Relaxed point defects in AlCo3Fe2 (P-3m1)

Each is one defect in a periodic cell, named by the atoms that it adds and removes. Nearby atoms may have rearranged, and its site needn't be the most stable one. Unless it was free, the lattice is the bulk crystal's, which may come from another functional.

One Fe vacancy (Al12Co36Fe23, net moment 118 μB), relaxed in r2SCAN:
71
Lattice="8.0025 0 -4.9313 -4.0012 6.9303 -4.9313 4.0012 6.9303 4.9313" pbc="T T T"
Co 4.003 6.946 -7.379
Co 5.988 10.389 -7.379
Co 4.001 9.24 -6.608
Fe 2.009 5.772 -6.544
Fe 6.001 5.778 -6.548
Co 4.021 4.603 -5.792
Co 2.024 8.096 -5.816
Co 5.981 8.1 -5.816
Al 8.006 0.093 -4.916
Al 6.081 3.416 -4.916
Al 2.005 3.46 -4.93
Al 0.01 6.934 -4.941
Al 4.005 6.916 -4.923
Al 6.013 10.406 -4.923
Co 4.024 2.308 -4.069
Co -2.01 5.796 -4.069
Co 2.001 5.774 -4.066
Co 6.007 5.751 -4.069
Co -0.023 9.248 -4.069
Co 4.001 9.24 -4.104
Co 8.003 9.242 -4.066
Co 6.02 12.722 -4.069
Fe 6.05 1.18 -3.351
Fe 8 4.566 -3.351
Fe -2.046 8.115 -3.351
Fe -0.005 4.626 -3.329
Fe 4.003 4.611 -3.318
Fe 1.996 8.091 -3.331
Fe 5.999 8.078 -3.331
Fe 4.009 11.552 -3.331
Fe 8.01 11.557 -3.318
Co 4.028 0.005 -2.479
Co -1.997 3.463 -2.461
Co 1.997 3.463 -2.461
Co 4 6.928 -2.469
Co 7.993 6.905 -2.479
Co -0.018 6.951 -2.479
Co 1.999 10.398 -2.469
Co 6.005 10.395 -2.469
Co 6.015 3.456 -2.447
Fe 0 2.31 -1.567
Fe 4.004 2.31 -1.617
Fe 1.996 5.78 -1.619
Fe 5.995 5.77 -1.613
Fe 10.002 5.773 -1.617
Fe -0.001 9.25 -1.613
Fe 4.001 9.24 -1.62
Fe 8.001 9.234 -1.619
Fe 2.007 12.707 -1.619
Co 2.027 1.143 -0.897
Co -0.003 4.649 -0.897
Co 3.977 4.611 -0.861
Co 8 4.594 -0.884
Co 1.997 8.09 -0.877
Co 6 8.08 -0.877
Co 9.98 8.069 -0.897
Co 0.005 11.576 -0.861
Co 4.007 11.551 -0.877
Al 1.919 3.422 0.015
Al 5.987 3.469 0.008
Al -0.008 6.937 -0.01
Al 3.994 6.929 0.002
Al 8.001 6.92 -0.01
Al 2.003 10.402 0.002
Co 1.987 5.757 0.862
Co 6.001 5.776 0.866
Co 4.001 9.24 0.878
Fe 3.992 4.624 1.613
Fe 1.998 8.078 1.603
Fe 6.009 8.087 1.603
Co 4.001 6.935 2.47

One Co vacancy (Al12Co35Fe24, net moment 117 μB), relaxed in r2SCAN:
71
Lattice="8.0025 0 -4.9313 -4.0012 6.9303 -4.9313 4.0012 6.9303 4.9313" pbc="T T T"
Co 6.005 3.463 -7.387
Co 0.027 6.935 -7.405
Co 4.003 6.919 -7.383
Co 6.011 10.403 -7.383
Fe 4.001 9.24 -6.606
Fe 2.009 5.772 -6.541
Fe 6.001 5.778 -6.544
Co 4.022 4.602 -5.788
Co 2.007 8.086 -5.805
Co 5.998 8.09 -5.805
Al 8.005 0.098 -4.906
Al 6.085 3.414 -4.906
Al 2.005 3.461 -4.925
Al 0.004 6.934 -4.934
Al 4.005 6.928 -4.929
Al 7.997 6.932 -4.934
Al 1.996 10.394 -4.929
Al 6.002 10.4 -4.929
Co 4.021 2.309 -4.066
Co -2.01 5.793 -4.066
Co 2 5.776 -4.062
Co 6.004 5.754 -4.066
Co -0.02 9.249 -4.066
Co 4.001 9.24 -4.069
Co 8.002 9.24 -4.062
Co 6.019 12.718 -4.066
Fe 6.064 1.187 -3.341
Fe -0.006 4.627 -3.323
Fe 3.999 4.615 -3.317
Fe 7.999 4.55 -3.341
Fe -2.06 8.123 -3.341
Fe 1.994 8.092 -3.326
Fe 5.999 8.076 -3.326
Fe 4.01 11.553 -3.326
Fe 8.008 11.551 -3.317
Co 1.997 3.464 -2.456
Co 5.991 3.469 -2.451
Co 3.999 6.929 -2.464
Co 7.993 6.905 -2.474
Co -0.017 6.951 -2.474
Co 2 10.399 -2.464
Co 6.005 10.394 -2.464
Fe 0 2.31 -1.563
Fe 4.004 2.309 -1.613
Fe 1.996 5.78 -1.614
Fe 5.995 5.769 -1.61
Fe 10.001 5.773 -1.613
Fe -0.002 9.25 -1.61
Fe 4.001 9.24 -1.613
Fe 8.001 9.234 -1.614
Fe 2.007 12.708 -1.614
Co 2.025 1.143 -0.893
Co -0.002 4.647 -0.893
Co 3.975 4.611 -0.856
Co 8 4.614 -0.873
Co 1.998 8.089 -0.871
Co 6 8.082 -0.871
Co 9.98 8.07 -0.893
Co 0.005 11.578 -0.856
Co 4.006 11.551 -0.871
Al 1.914 3.419 0.025
Al 3.995 6.928 0.007
Al 8.004 6.925 -0.003
Al 2.002 10.402 0.007
Co 1.99 5.759 0.866
Co 6.002 5.776 0.87
Co 4.001 9.24 0.884
Fe 3.998 4.625 1.615
Fe 1.998 8.077 1.608
Fe 6.011 8.087 1.608
Co 4.002 6.935 2.475

One Al vacancy (Al11Co36Fe24, net moment 122.9 μB), relaxed in r2SCAN:
71
Lattice="8.0025 0 -4.9313 -4.0012 6.9303 -4.9313 4.0012 6.9303 4.9313" pbc="T T T"
Co 3.993 6.923 -7.449
Fe 1.988 5.771 -6.542
Fe 5.995 5.78 -6.542
Fe 3.997 9.23 -6.546
Co 3.993 4.617 -5.815
Co 1.993 8.082 -5.8
Co 6.006 8.095 -5.797
Al 6.075 10.424 -4.956
Al 5.988 3.458 -4.937
Al -0.006 6.934 -4.928
Al 4 6.928 -4.939
Al 8.002 6.926 -4.927
Co 7.989 2.237 -4.092
Co 3.986 2.304 -4.061
Co -2.045 5.815 -4.071
Co 1.993 5.775 -4.064
Co 5.998 5.767 -4.063
Co -0.004 9.245 -4.06
Co 4.021 9.245 -4.075
Co 6.031 12.742 -4.07
Co 8.002 9.207 -4.036
Fe 7.995 11.528 -3.356
Fe 5.97 1.162 -3.302
Fe -0.012 4.63 -3.323
Fe 3.994 4.619 -3.318
Fe 7.994 4.608 -3.324
Fe -1.986 8.095 -3.304
Fe 2.002 8.086 -3.32
Fe 5.999 8.075 -3.315
Fe 4.002 11.548 -3.324
Co 1.988 3.465 -2.465
Co 5.996 3.459 -2.469
Co 9.984 3.452 -2.482
Co 0 6.948 -2.459
Co 3.997 6.927 -2.463
Co 8.014 6.904 -2.453
Co 2.011 10.386 -2.48
Co 6.002 10.395 -2.479
Co 9.989 10.397 -2.477
Fe -0.013 2.328 -1.626
Fe 3.983 2.308 -1.602
Fe 10.039 5.726 -1.603
Fe 1.998 5.78 -1.604
Fe 6 5.767 -1.603
Fe 3.998 9.238 -1.613
Fe 7.999 9.227 -1.604
Fe 0.001 9.307 -1.586
Fe 1.949 12.66 -1.604
Co -0.011 4.618 -0.867
Co 3.995 4.618 -0.858
Co 8.021 4.607 -0.864
Co 1.993 8.099 -0.861
Co 5.996 8.081 -0.864
Co 3.974 11.551 -0.865
Co 1.946 1.124 -0.849
Co 10.035 8.049 -0.848
Al 1.992 3.462 -0.003
Al 6.003 3.463 -0.003
Al 3.992 6.93 0.013
Al 7.989 6.921 0.004
Al 1.921 10.43 -0.024
Al 5.989 10.397 -0.006
Co -0.009 13.805 -0.012
Co 2 5.766 0.878
Co 5.99 5.77 0.878
Co 3.975 9.252 0.861
Fe 1.996 8.077 1.618
Fe 5.986 8.084 1.615
Fe 3.996 4.61 1.665
Co 3.993 6.924 2.53
Co 7.972 6.921 2.475
